Relaxed structures: Ru3Tc on amorphous HfO2

The learned potential PET-MAD made the oxide and the electrode by melting and quenching. DFT then relaxed the atoms toward forces of 0.1 eV/Å.

A periodic stack of oxide and electrode (Hf42O84Ru67Tc22), relaxed in r2SCAN:
215
Lattice="10.5 0 0 0 10.5 0 0 0 26.857" pbc="T T T"
Hf 6.388 3.677 0.047
Hf 1.296 1.13 0.27
O 8.281 5.102 0.391
Hf 2.565 4.244 0.489
Hf 8.213 0.837 0.607
Hf 0.676 8.362 0.753
O 0.478 4.51 0.863
O 9.993 1.726 1.016
O 9.639 9.598 1.101
O 2.008 9.906 1.133
O 6.475 1.935 1.157
O 7.452 7.252 1.533
O 2.068 2.387 1.761
O 2.175 7.537 1.89
O 6.098 4.548 1.953
O 4.6 9.39 1.965
O 7.315 10.073 1.962
O 2.833 5.139 2.132
O 10.23 7.239 2.151
Hf 7.92 5.381 2.403
O 8.275 3.249 2.487
Hf 10.308 3.12 2.555
Hf 8.609 8.56 2.708
O 4.654 1.338 3.073
Hf 6.191 2.829 3.103
Hf 1.284 6.035 3.137
Hf 2.966 8.94 3.132
O 9.819 5.002 3.312
Hf 5.898 10.2 3.442
Hf 2.896 2.228 3.682
O 2.143 0.142 3.767
O 10.185 1.673 3.84
O 1.494 3.82 3.862
O 8.113 6.719 3.919
O 4.518 3.51 4.22
O 9.837 9.383 4.162
O 6.943 1.367 4.345
O 7.327 9.07 4.314
O 2.029 7.563 4.399
O 4.549 9.076 4.578
O 7.143 4.173 4.725
Hf 0.507 0.364 5.001
Hf 9.002 5.524 5.252
O 0.659 5.719 5.339
O 1.905 1.918 5.538
O 9.583 3.561 5.746
Hf 7.878 2.368 5.893
Hf 5.19 4.422 5.93
Hf 8.543 9.21 5.944
Hf 1.236 3.79 6.022
O 5.459 6.44 6.019
O 9.42 7.323 6.148
O 9.094 0.704 6.173
O 3.178 4.478 6.271
Hf 1.21 7.495 6.399
Hf 4.99 8.29 6.524
O 0.398 9.365 6.486
O 6.06 2.761 6.725
O 6.651 9.458 6.745
O 3.005 8.338 6.867
Ru 9.462 3.963 7.852
Ru 6.634 6.188 7.864
Tc 8.876 6.685 8.034
Ru 2.693 4.627 8.239
Ru 9.404 0.941 8.358
Ru 6.781 3.528 8.521
Ru 10.31 9.049 8.516
Ru 7.271 9 8.723
Ru 2.362 0.829 8.9
Ru 2.708 8.67 8.939
Ru 1.066 6.162 9.009
Tc 0.799 3.074 9.12
Ru 6.919 1.02 9.274
Ru 5.105 7.423 9.52
Ru 4.696 4.749 9.712
Ru 4.928 9.946 9.947
Tc 3.606 2.386 10.103
Tc 8.719 2.7 10.069
Ru 9.399 5.116 10.079
Ru 6.95 5.54 10.331
Ru 8.921 7.633 10.287
Ru 8.852 10.177 10.54
Ru 0.476 1.001 10.562
Tc 0.757 8.505 10.632
Ru 2.273 4.367 10.801
Ru 2.919 6.851 10.761
Ru 6.197 2.947 10.867
Ru 6.724 8.319 11.171
Ru 2.548 10.171 11.181
Ru 0.104 3.332 11.744
Ru 0.455 6.265 11.678
Ru 6.757 0.313 11.796
Ru 5.109 6.322 11.93
Ru 4.507 1.171 12.038
Ru 8.186 3.992 12.245
Ru 4.463 8.898 12.359
Ru 8.856 1.507 12.524
Ru 8.236 6.49 12.501
Ru 2.221 2.259 12.601
Tc 4.356 3.755 12.609
Ru 2.116 8.027 12.885
Tc 0.388 10.003 12.888
Tc 2.546 5.415 13.138
Ru 6.503 2.334 13.446
Ru 8.257 9.52 13.427
Ru 6.325 4.953 13.773
Ru 10.329 5.009 13.777
Ru 10.165 7.737 13.793
Tc 6.438 7.76 13.777
Ru 2.889 10.498 13.792
Ru 0.209 1.73 14.155
Ru 5.739 10.171 14.242
Tc 3.972 7.303 14.488
Tc 3.95 2.131 14.677
Tc 8.578 3.438 14.822
Ru 1.619 3.518 15.072
Ru 8.496 6.287 15.093
Ru 7.841 1.02 15.156
Ru 3.975 4.761 15.277
Tc 1.619 6.303 15.322
Ru 1.655 8.882 15.315
Ru 9.857 9.995 15.375
Ru 6.034 3.248 15.887
Tc 6.129 6.198 15.856
Ru 7.496 8.78 15.889
Ru 1.998 0.871 16.287
Ru 3.938 9.362 16.264
Tc 5.568 0.741 16.447
Ru 10.182 4.941 16.401
Tc 10.082 7.687 16.549
Ru 10.186 2.201 16.595
Ru 3.59 6.744 17.103
Ru 3.82 2.623 17.198
Ru 2.124 4.468 17.339
Ru 8.023 3.605 17.395
Ru 7.909 0.393 17.633
Tc 7.948 6.074 17.592
Ru 5.744 7.911 17.781
Ru 10.482 0.014 17.938
Tc 5.45 4.995 17.86
Ru 1.895 8.965 17.87
Tc 1.177 6.685 18.125
Tc 3.875 0.401 18.369
Ru 8.677 8.525 18.387
Ru 1.58 2.071 18.494
Ru 6.013 2.276 18.475
Ru 10.318 3.918 18.637
Tc 6.128 9.903 18.861
Tc 8.97 1.903 19.13
O 6.713 5.358 19.476
O 0.809 6.224 20.028
O 2.856 1.755 20.24
Hf 6.82 7.165 20.442
O 9.241 3.781 20.479
O 8.717 8.105 20.495
O 5.34 2.864 20.717
O 7.781 1.476 20.833
Hf 7.223 3.8 20.823
O 6.612 9.544 20.799
Hf 1.866 0.06 20.892
O 4.947 7.151 20.984
O 2.065 8.523 21.038
O 10.422 10.002 20.989
Hf 0.137 7.798 21.108
Hf 0.447 4.582 21.246
O 4.007 10.159 21.27
Hf 5.663 0.883 21.433
Hf 8.536 10.155 21.736
Hf 3.259 3.001 21.788
O 2.425 4.86 21.911
O 7.075 5.646 21.893
O 1.124 2.642 21.978
Hf 3.858 8.285 22.007
O 10.064 6.121 22.247
O 7.344 3.336 22.794
O 4.487 1.791 22.886
O 1.908 0.177 23.014
O 6.883 0.423 23.081
O 0.335 8.363 23.12
O 8.217 8.645 23.083
O 9.479 0.865 23.173
O 2.763 7.303 23.603
O 4.532 5.364 23.712
O 4.888 8.78 23.659
Hf 6.543 5.059 23.778
Hf 0.749 1.81 23.875
O 2.709 3.14 23.954
Hf 2.375 5.241 23.999
Hf 8.004 1.945 24.202
O 9.718 3.089 24.195
Hf 9.599 7.143 24.188
O 6.457 7.073 24.321
Hf 1.628 9.128 24.422
Hf 6.803 9.261 24.497
O 0.476 5.447 24.707
O 8.374 5.494 24.819
O 6.128 3.08 24.88
Hf 4.353 2.047 24.965
Hf 4.481 7.09 25.038
O 0.721 0.213 25.353
O 5.36 0.322 25.426
O 7.923 0.275 25.581
O 8.421 8.141 25.554
O 0.485 7.905 25.65
O 3.126 8.616 25.803
O 1.091 2.835 25.904
O 2.991 5.664 25.894
Hf 9.839 4.188 25.959
O 5.784 5.507 26.074
O 3.138 0.971 26.213
O 8.234 2.76 26.202
O 5.697 8.351 26.302
Hf 7.288 6.81 26.443
O 4.306 3.273 26.702
Hf 4.258 9.848 26.847

A periodic stack of oxide and electrode (Hf42O84Ru67Tc22), relaxed in r2SCAN:
215
Lattice="10.5 0 0 0 10.5 0 0 0 26.3863" pbc="T T T"
O 6.927 1.162 0.122
O 4.22 3.833 0.149
Hf 8.302 5.74 0.065
O 9.789 0.584 0.155
O 1.473 6.382 0.292
Hf 3.097 2.156 0.37
Hf 6.371 3.159 0.767
Hf 5.435 0.03 0.931
O 8.357 3.759 0.864
O 4.29 8.837 0.933
Hf 5.743 7.14 1.145
O 6.963 9.181 1.227
O 9.849 5.733 1.327
O 3.855 6.415 1.257
O 1.639 8.831 1.278
O 9.591 8.589 1.351
O 2.413 0.699 1.747
O 4.827 1.941 1.677
Hf 10.447 3.852 1.705
O 2.122 3.326 1.84
Hf 0.197 10.348 1.8
O 7.562 6.451 1.977
Hf 0.545 7.161 2.13
O 5.668 4.574 2.317
Hf 3.659 4.744 2.332
O 10.487 1.9 2.489
O 7.03 2.488 2.813
Hf 8.007 8.431 2.858
O 5.166 10.329 2.922
O 8.891 10.431 2.879
Hf 3.182 9.402 3.015
O 5.803 7.759 3.116
O 0.96 5.141 3.179
O 2.139 7.574 3.334
Hf 2.05 1.872 3.517
Hf 7.302 4.827 3.514
O 9.15 3.875 3.671
O 9.669 7.507 3.726
O 1.152 10.241 3.74
Hf 8.661 1.696 3.823
Hf 5.309 1.655 3.887
O 3.709 3.14 3.898
O 3.846 5.653 4.046
O 3.434 0.638 4.345
O 7.381 6.379 4.748
O 7.615 8.965 4.727
O 3.792 8.598 4.849
O 6.96 1.086 4.893
O 0.897 2.57 4.926
O 6.197 3.984 5.007
Hf 0.406 4.446 5.02
Hf 2.624 6.998 5.239
Hf 5.753 7.868 5.204
O 9.352 0.833 5.535
Hf 4.298 4.309 5.687
O 0.948 8.039 5.745
Hf 0.477 9.989 5.727
O 2.16 5.021 5.838
Hf 8.953 7.359 5.757
O 4.644 2.151 6.095
O 9.802 5.614 6.165
O 4.59 6.415 6.169
O 5.511 9.726 6.193
Hf 7.507 10.232 6.435
O 1.929 0.464 6.581
Hf 3.947 0.383 6.732
O 9.356 9.144 6.703
O 7.194 7.929 6.825
Ru 7.31 3.697 6.869
Ru 8.982 1.946 7.384
Ru 8.853 5.269 8.046
Ru 5.774 2.011 8.05
Ru 3.849 5.876 8.072
Tc 1.125 1.352 8.309
Ru 6.335 5.322 8.629
Ru 9.756 9.959 8.556
Ru 1.22 5.519 8.677
Ru 7.288 7.747 8.825
Ru 10.229 3.334 8.956
Ru 7.787 0.812 9.287
Tc 4.291 3.556 9.328
Ru 2.685 7.834 9.264
Ru 3.583 0.926 9.42
Ru 5.651 9.835 9.363
Ru 7.679 3.353 9.493
Ru 0.008 7.593 9.749
Ru 1.454 9.874 9.702
Tc 5.057 7.287 9.802
Ru 1.956 3.082 9.998
Tc 8.365 5.99 10.414
Ru 3.115 5.558 10.491
Ru 8.428 9.138 10.595
Tc 10.239 1.358 10.729
Ru 5.716 1.827 10.661
Tc 0.445 5.182 10.969
Tc 5.696 4.879 11.06
Ru 3.758 9.397 11.222
Ru 9.085 3.639 11.492
Ru 2.097 0.863 11.654
Ru 1.828 7.567 11.738
Ru 6.254 9.902 11.809
Ru 8.037 1.168 11.933
Ru 3.679 3.213 11.922
Tc 6.728 7.429 11.875
Ru 0.179 9.405 11.863
Ru 9.647 7.048 12.264
Ru 4.26 6.817 12.37
Ru 0.958 3.078 12.459
Ru 4.453 0.924 12.941
Ru 2.137 5.324 12.898
Ru 6.111 2.917 13
Ru 7.691 5.162 12.963
Ru 8.44 9.31 13.209
Ru 10.439 0.901 13.359
Ru 2.426 9.642 13.532
Ru 10.15 4.908 13.83
Ru 4.899 8.953 13.768
Tc 8.592 2.753 13.93
Ru 4.41 4.643 14.016
Ru 6.881 0.696 14.212
Ru 2.433 1.954 14.23
Ru 5.968 6.664 14.28
Tc 0.265 8.666 14.495
Ru 8.634 6.972 14.557
Tc 3.007 7.224 14.566
Ru 4.981 2.246 15.229
Ru 6.74 4.257 15.178
Tc 2.099 4.421 15.197
Ru 0.118 2.644 15.435
Ru 7.015 8.849 15.351
Tc 9.036 0.016 15.474
Ru 0.571 6.471 15.603
Ru 3.677 10.455 15.57
Tc 1.2 0.272 15.665
Ru 9.093 4.946 16.38
Ru 4.732 8.091 16.432
Tc 7.496 2.11 16.47
Ru 4.538 4.429 16.619
Ru 2.838 2.392 16.737
Ru 7.016 6.54 16.671
Ru 9.121 8.135 16.832
Ru 5.846 0.068 16.898
Tc 1.978 8.54 16.968
Ru 2.833 6.124 17.053
Ru 0.824 4.093 17.493
Tc 0.06 1.272 17.654
Ru 8.386 0.105 17.785
Ru 6.811 4.294 17.77
Ru 5.166 2.231 17.869
Tc 6.77 8.584 18.031
Tc 2.55 0.295 18.118
Ru 0.475 6.614 18.064
Tc 9.056 3.154 18.16
Ru 5.082 6.284 18.399
Tc 0.222 9.167 18.491
Tc 4.184 9.178 18.702
Ru 2.779 7.333 19.267
Hf 8.096 6.343 19.518
O 7.835 4.183 19.589
O 9.965 7.465 19.683
O 2.392 1.091 19.95
O 7.388 8.262 19.956
Hf 1.093 2.612 20.088
O 4.928 2.588 20.172
O 6.134 6.015 20.317
O 5.12 9.967 20.414
O 1.54 4.501 20.558
Hf 6.058 4.113 20.821
O 9.865 2.298 20.88
Hf 0.657 6.396 21.027
Hf 4.024 1.02 21.088
O 9.11 5.846 21.39
O 2.788 6.542 21.486
Hf 6.818 9.395 21.459
O 8.802 10.265 21.533
O 2.393 2.453 22.037
O 7.475 3.472 22.13
O 2.773 10.006 22.108
O 6.653 0.838 22.315
Hf 8.587 1.699 22.264
Hf 2.698 4.396 22.303
O 0.749 8.078 22.275
O 4.745 4.468 22.518
O 5.108 8.337 22.664
Hf 2.986 8.129 22.759
O 0.755 5.178 22.904
O 7.862 8.303 22.877
Hf 9.829 9.252 22.989
Hf 8.69 4.894 23.065
O 4.377 1.272 23.172
O 0.402 0.511 23.491
O 9.503 3.083 23.618
Hf 2.612 0.568 23.838
O 6.891 5.682 23.777
Hf 6.37 7.673 24.111
O 8.384 0.834 24.287
Hf 6.085 1.107 24.334
O 2.235 6.941 24.33
O 2.881 4.372 24.377
O 2.854 9.28 24.646
Hf 5.002 4.733 24.691
O 9.502 5.658 24.818
O 6.137 3.053 24.92
Hf 1.085 5.334 24.921
O 9.614 8.82 24.875
Hf 10.238 1.813 24.997
O 6.374 9.642 24.978
O 4.744 6.886 25.218
O 1.761 1.638 25.343
O 4.322 0.893 25.693
O 7.427 7.517 25.915
Hf 8.274 9.682 25.989
O 0.371 3.608 26.088
Hf 2.878 7.757 26.136
O 6.331 5.189 26.368

A periodic stack of oxide and electrode (Hf42O84Ru67Tc22), relaxed in r2SCAN:
215
Lattice="10.5 0 0 0 10.5 0 0 0 26.4295" pbc="T T T"
O 5.762 3.802 0.034
O 5.077 9.432 0.015
O 0.947 9.185 0.212
O 7.172 5.761 0.447
Hf 1.401 0.655 0.451
O 9.676 0.583 0.613
Hf 5.005 5.724 0.579
O 3.398 7.406 0.595
O 9.654 7.433 0.609
O 7.66 9.264 0.556
Hf 4.125 2.83 1.03
Hf 8.063 3.958 0.971
Hf 1.278 7.296 1.027
O 5.768 1.379 1.122
Hf 7.784 7.466 1.341
O 2.168 3.18 1.596
O 0.987 5.433 1.764
O 2.712 9.97 1.765
O 9.871 3.272 1.944
Hf 4.352 8.862 1.904
O 5.761 7.256 2.071
O 4.569 4.604 2.184
O 0.973 1.025 2.425
Hf 9.437 1.21 2.62
O 7.709 2.56 2.551
O 7.557 5.129 2.849
O 4.25 2.185 2.961
O 0.87 7.949 3.003
O 7.797 0.088 3.051
Hf 6.137 1.384 3.189
Hf 0.934 3.861 3.194
O 5.18 10.069 3.191
O 8.347 7.665 3.269
Hf 1.553 9.895 3.497
O 3.442 8.23 3.746
O 2.401 5.22 3.981
O 10.063 10.109 3.988
Hf 3.994 3.898 4.089
Hf 6.536 6.534 4.101
O 9.968 5.026 4.215
Hf 8.195 3.838 4.335
Hf 10.143 7.001 4.339
O 9.745 2.382 4.44
O 2.143 2.807 4.508
O 6.116 3.107 4.479
O 4.803 5.779 4.705
O 2.885 0.121 4.766
Hf 8.112 9.567 4.823
O 6.374 8.362 4.948
Hf 3.054 6.802 5.131
O 6.425 0.526 5.198
Hf 4.7 9.668 5.197
O 7.486 5.437 5.479
O 1.138 6.996 5.701
O 9.102 7.983 5.688
O 4.148 3.28 6.091
Hf 2.623 1.73 6.167
O 7.931 2.827 6.25
O 3.826 8.246 6.34
O 0.948 0.677 6.413
Hf 5.912 2.22 6.433
O 8.744 0.029 6.504
Hf 9.762 1.749 6.488
O 4.41 0.717 6.617
Tc 7.344 5.829 7.51
Ru 0.703 5.949 7.492
Ru 8.939 7.366 7.671
Ru 3.214 4.354 7.873
Ru 0.728 3.515 8.123
Ru 8.103 3.394 8.271
Ru 5.137 6.301 8.443
Ru 3.847 8.572 8.355
Tc 8.753 10.044 8.51
Ru 1.141 0.629 8.6
Ru 0.899 8.553 8.649
Ru 4.579 0.447 8.727
Ru 5.551 3.12 8.938
Ru 6.535 8.749 8.889
Ru 2.417 6.342 9.122
Ru 2.991 2.349 9.225
Ru 9.581 5.198 9.284
Tc 6.94 0.874 9.408
Ru 9.679 1.964 9.59
Ru 6.859 5.078 9.864
Ru 9.199 7.732 10.063
Tc 4.261 4.764 10.334
Ru 2.632 9.782 10.311
Ru 10.348 10.058 10.524
Ru 1.186 4.159 10.599
Ru 4.138 7.505 10.608
Tc 6.638 7.408 10.911
Tc 1.339 1.646 11.006
Ru 4.918 1.889 11
Ru 7.39 2.851 10.98
Ru 1.034 7.735 10.991
Ru 7.856 9.683 11.135
Ru 5.219 9.821 11.11
Ru 9.918 5.814 11.68
Ru 2.58 5.898 11.796
Ru 9.737 3.026 11.908
Ru 7.613 5.311 12.306
Ru 3.003 3.215 12.428
Ru 3.383 0.502 12.525
Ru 5.088 6.115 12.625
Ru 5.532 3.694 12.686
Tc 1.349 9.551 12.709
Ru 9.281 0.667 12.845
Ru 6.709 0.773 12.768
Tc 3.542 8.399 12.879
Ru 9.456 8.462 12.95
Ru 0.927 4.497 13.242
Ru 6.888 7.868 13.305
Ru 1.14 1.702 13.628
Ru 0.982 7.047 13.579
Tc 7.748 2.968 13.653
Ru 9.179 5.893 14.239
Ru 5.137 9.833 14.159
Ru 4.524 1.885 14.27
Tc 3.185 5.644 14.351
Ru 6.639 5.567 14.694
Ru 7.966 9.77 14.684
Ru 9.952 3.36 14.864
Ru 0.005 10.157 14.873
Ru 2.713 0.053 14.987
Tc 2.61 3.373 15.06
Tc 4.837 7.396 15.093
Ru 6.705 1.306 15.334
Ru 2.122 8.222 15.476
Tc 9.999 7.808 15.667
Ru 0.721 5.447 15.762
Tc 5.013 3.865 15.97
Ru 7.182 7.821 16.046
Ru 1.127 1.592 16.241
Ru 7.556 3.604 16.173
Ru 9.121 1.437 16.263
Ru 4.951 10.025 16.646
Ru 3.677 1.811 16.818
Tc 3.253 5.681 16.842
Tc 8.78 5.881 16.881
Ru 7.385 10.217 17.218
Tc 5.995 5.926 17.425
Tc 10.136 9.812 17.36
Ru 9.797 3.583 17.53
Ru 1.813 3.68 17.518
Ru 3.686 7.919 17.548
Ru 1.975 9.871 17.581
Ru 6.173 2.083 17.701
Ru 1.065 7.226 17.676
Tc 8.701 7.938 18.14
Tc 4.489 3.918 18.341
Tc 5.947 8.212 18.352
Tc 8.368 1.572 18.616
Ru 7.361 4.269 18.655
O 2.153 0.14 19.605
O 0.946 6.812 19.795
Hf 2.047 5.106 19.863
O 4.001 5.195 19.969
O 4.538 2.484 20.079
O 9.396 8.394 20.077
Hf 1.214 8.894 20.295
O 5.565 7.897 20.403
O 1.645 3.184 20.493
Hf 5.821 5.833 20.474
O 8.383 1.366 20.591
Hf 2.862 1.611 20.697
O 6.909 3.859 20.69
Hf 6.285 1.815 20.964
O 10.011 4.605 21.064
O 6.549 10.278 21.204
Hf 9.691 6.664 21.315
Hf 8.628 9.834 21.256
O 7.64 6.07 21.616
O 2.813 9.039 21.582
Hf 4.837 9.271 21.716
O 0.147 10.103 21.748
O 4.396 0.838 22.029
O 2.283 5.199 21.997
O 0.683 7.698 22.028
Hf 8.277 4.109 22.236
O 8.174 8.323 22.438
Hf 0.956 3.675 22.472
O 5.079 5.969 22.451
O 2.1 1.927 22.654
O 7.026 2.48 22.779
O 9.698 2.863 23.245
O 9.668 5.661 23.187
Hf 6.83 6.957 23.424
Hf 1.257 9.107 23.368
O 5.447 8.592 23.478
Hf 3.394 5.425 23.689
O 4.359 3.454 23.839
O 7.264 4.861 23.914
Hf 3.566 1.463 24.032
O 2.679 7.351 23.983
O 1.718 4.214 24.25
O 3.044 9.958 24.237
O 10.396 8.124 24.432
Hf 6.225 3.221 24.52
O 0.342 0.153 24.645
O 5.509 1.218 24.666
O 8.234 0.116 24.783
Hf 9.549 1.754 24.926
O 5.08 6.506 25.018
O 7.963 7.452 25.017
Hf 4.07 8.312 25.03
Hf 9.636 6.261 25.054
O 1.055 6.219 25.779
Hf 9.477 9.293 25.792
O 0.639 2.375 25.94
O 7.793 2.424 25.869
O 3.137 1.573 26.05
Hf 6.604 0.319 26.1
O 9.54 4.515 26.092
O 3.377 4.655 26.216
Hf 1.32 4.252 26.417

A periodic stack of oxide and electrode (Hf42O84Ru67Tc22), relaxed in r2SCAN:
215
Lattice="10.5 0 0 0 10.5 0 0 0 26.7265" pbc="T T T"
Hf 8.65 4.675 0.004
Hf 3.401 4.38 0.198
Hf 9.103 9.104 0.207
Hf 5.901 6.697 0.256
O 2.167 0.065 0.645
O 4.768 0.216 0.634
O 7.278 8.628 0.801
O 2.424 7.821 0.943
O 5.021 3.172 1.124
O 1.708 5.107 1.104
O 10.254 7.624 1.076
O 7.179 0.998 1.339
O 7.362 5.661 1.297
O 4.865 8.295 1.345
O 4.34 5.86 1.447
O 2.411 2.608 1.621
O 9.606 4.668 1.745
O 10.466 2.051 1.802
O 9.634 9.88 2.022
Hf 6.041 9.867 2.143
Hf 0.857 3.843 2.445
Hf 2.919 0.847 2.457
Hf 8.838 1.211 2.604
Hf 3.557 7.286 2.654
O 4.858 1.031 3.016
Hf 5.659 2.995 3.043
Hf 0.123 8.276 2.979
O 7.644 2.917 3.091
Hf 8.206 5.101 3.306
O 1.742 9.725 3.278
O 1.624 6.972 3.432
O 6.116 4.956 3.519
O 9.194 6.956 3.632
O 7.5 10.302 3.609
O 4.823 8.862 3.693
O 2.094 4.168 4.012
O 9.842 3.986 4.154
O 2.311 1.469 4.266
O 3.861 6.331 4.386
O 9.714 1.145 4.502
O 4.746 3.191 4.833
O 10.065 9.145 4.926
Hf 1.977 5.819 5.213
Hf 1.294 10.358 5.195
O 7.762 5.678 5.302
Hf 5.442 5.399 5.404
Hf 8.153 10.432 5.478
Hf 2.734 2.936 5.719
Hf 9.075 7.169 5.736
Hf 4.841 9.128 5.676
Hf 9.869 2.838 5.814
O 6.088 0.215 5.885
O 0.493 6.813 6.001
O 2.899 9.443 5.963
O 7.672 8.585 6.081
O 8.003 1.954 6.19
O 0.996 4.121 6.246
O 5.393 7.294 6.208
O 0.992 1.58 6.338
O 3.441 4.865 6.417
Hf 5.991 2.142 6.745
O 3.933 1.715 6.818
O 6.127 4.149 6.818
Ru 6.541 7.853 7.88
Ru 0.484 4.117 8.273
Tc 0.763 1.419 8.461
Ru 3.102 4.436 8.555
Ru 6.01 4.694 8.719
Ru 1.072 9.042 8.697
Tc 3.564 1.797 8.754
Ru 9.02 7.816 8.85
Tc 8.793 5.27 8.852
Tc 3.788 9.155 8.877
Ru 8.964 2.613 9.021
Tc 6.534 9.996 9.018
Ru 9.263 10.382 9.04
Ru 4.452 6.656 9.3
Tc 6.188 2.2 9.457
Ru 0.68 6.465 9.789
Ru 6.867 6.656 10.098
Ru 1.872 2.97 10.256
Ru 2.127 0.243 10.354
Ru 4.683 0.52 10.587
Ru 4.348 3.462 10.652
Ru 7.478 4.016 10.673
Tc 2.589 8.1 10.688
Ru 10.069 4.219 10.789
Tc 10.389 8.806 10.777
Ru 7.906 1.173 10.914
Tc 10.357 1.459 10.908
Tc 2.712 5.372 10.901
Ru 5.227 8.525 10.879
Ru 7.861 9.069 10.879
Ru 9.061 6.582 11.344
Ru 5.106 5.946 11.747
Ru 3.209 1.852 12.356
Ru 5.997 2.298 12.357
Ru 0.973 6.502 12.368
Ru 3.595 9.718 12.477
Ru 1.294 3.756 12.744
Tc 6.349 10.292 12.66
Ru 8.826 2.685 12.849
Ru 6.992 7.402 12.813
Ru 9.078 10.386 12.797
Ru 1.092 9.286 12.919
Ru 7.145 4.794 13.039
Ru 3.769 4.327 13.15
Ru 0.705 1.333 13.274
Tc 3.242 7.026 13.252
Ru 9.647 5.149 13.521
Ru 9.507 7.863 13.629
Ru 5.019 8.7 14.253
Ru 5.323 6.041 14.412
Ru 4.82 1.058 14.488
Ru 7.409 1.291 14.518
Tc 7.57 9.128 14.602
Tc 2.63 2.534 14.712
Ru 5.738 3.376 14.662
Ru 1.752 5.278 14.726
Tc 2.498 10.416 14.689
Ru 0.154 3.155 15.1
Ru 10.313 10.18 15.116
Tc 7.828 6.364 15.167
Ru 1.113 7.774 15.157
Ru 8.201 3.787 15.268
Ru 3.837 4.471 16.013
Ru 3.438 7.093 16.026
Ru 10.2 5.691 16.153
Ru 9.34 8.041 16.291
Ru 4.414 9.707 16.351
Ru 9.018 1.595 16.528
Tc 5.947 7.595 16.606
Tc 1.054 1.282 16.798
Tc 6.242 4.81 16.771
Tc 7.199 10.102 16.838
Ru 3.56 1.656 16.948
Ru 6.366 2.103 16.854
Tc 1.979 9.489 16.899
Ru 1.597 3.777 17.26
Ru 9.448 3.86 17.606
Ru 1.216 7.315 17.744
Ru 9.778 9.988 17.741
Ru 8.089 6.191 17.797
Ru 3.139 5.679 18.073
Ru 4.643 3.341 18.346
Ru 5.309 0.406 18.419
Ru 3.785 8.321 18.379
Ru 7.188 8.494 18.643
Ru 7.894 1.081 18.745
Ru 7.312 3.67 18.768
Tc 5.442 6.157 18.753
Ru 0.01 1.949 18.891
O 0.644 7.601 19.779
Hf 1.032 9.583 19.814
O 1.508 1.206 20.255
O 3.067 9.383 20.279
O 4.308 2.951 20.395
O 5.263 0.225 20.466
O 9.339 5.384 20.698
Hf 5.058 8.596 20.653
O 7.96 0.732 20.766
Hf 3.431 1.092 20.805
O 7.209 3.582 20.847
O 7.138 8.497 20.828
O 5.509 6.432 20.913
Hf 7.649 6.481 20.966
O 10.055 2.573 21.068
Hf 4.116 4.853 21.086
O 2.268 5.366 21.174
Hf 0.599 6.423 21.395
O 10.368 10.024 21.382
Hf 6.396 1.762 21.552
Hf 8.893 3.852 22.032
O 9.175 7.557 22.095
Hf 8.453 9.639 22.058
Hf 0.434 1.341 22.426
O 2.355 0.34 22.509
O 4.481 1.661 22.503
O 1.496 7.815 22.499
O 6.656 0.053 22.698
O 4.543 8.65 22.716
O 4.813 4.607 22.918
O 7.575 5.501 22.861
O 1.877 2.958 23.09
O 10.36 5.345 23.117
O 7.3 2.772 23.289
O 9.284 0.437 23.421
Hf 2.68 9.025 23.384
O 9.855 2.857 23.59
O 7.607 8.426 23.89
Hf 3.211 1.769 24.11
Hf 8.883 6.799 24.084
Hf 5.938 9.495 24.214
Hf 6.132 4.351 24.292
Hf 0.856 4.099 24.548
O 1.291 0.902 24.685
O 3.949 10.349 24.761
Hf 8.659 1.701 24.857
O 4.898 2.664 25.046
O 2.217 8.333 25.215
O 6.922 0.503 25.304
O 9.945 8.077 25.334
O 2.183 5.46 25.369
O 7.455 5.91 25.406
O 10.052 5.593 25.605
O 5.177 8.123 25.59
O 2.333 2.92 25.756
O 5.014 5.211 25.838
O 10.116 3.078 25.991
O 7.437 3.156 25.987
O 9.592 0.496 26.276
Hf 1.11 6.957 26.33
Hf 0.956 1.494 26.599
Hf 5.891 1.755 26.582
Hf 3.585 9.149 26.562
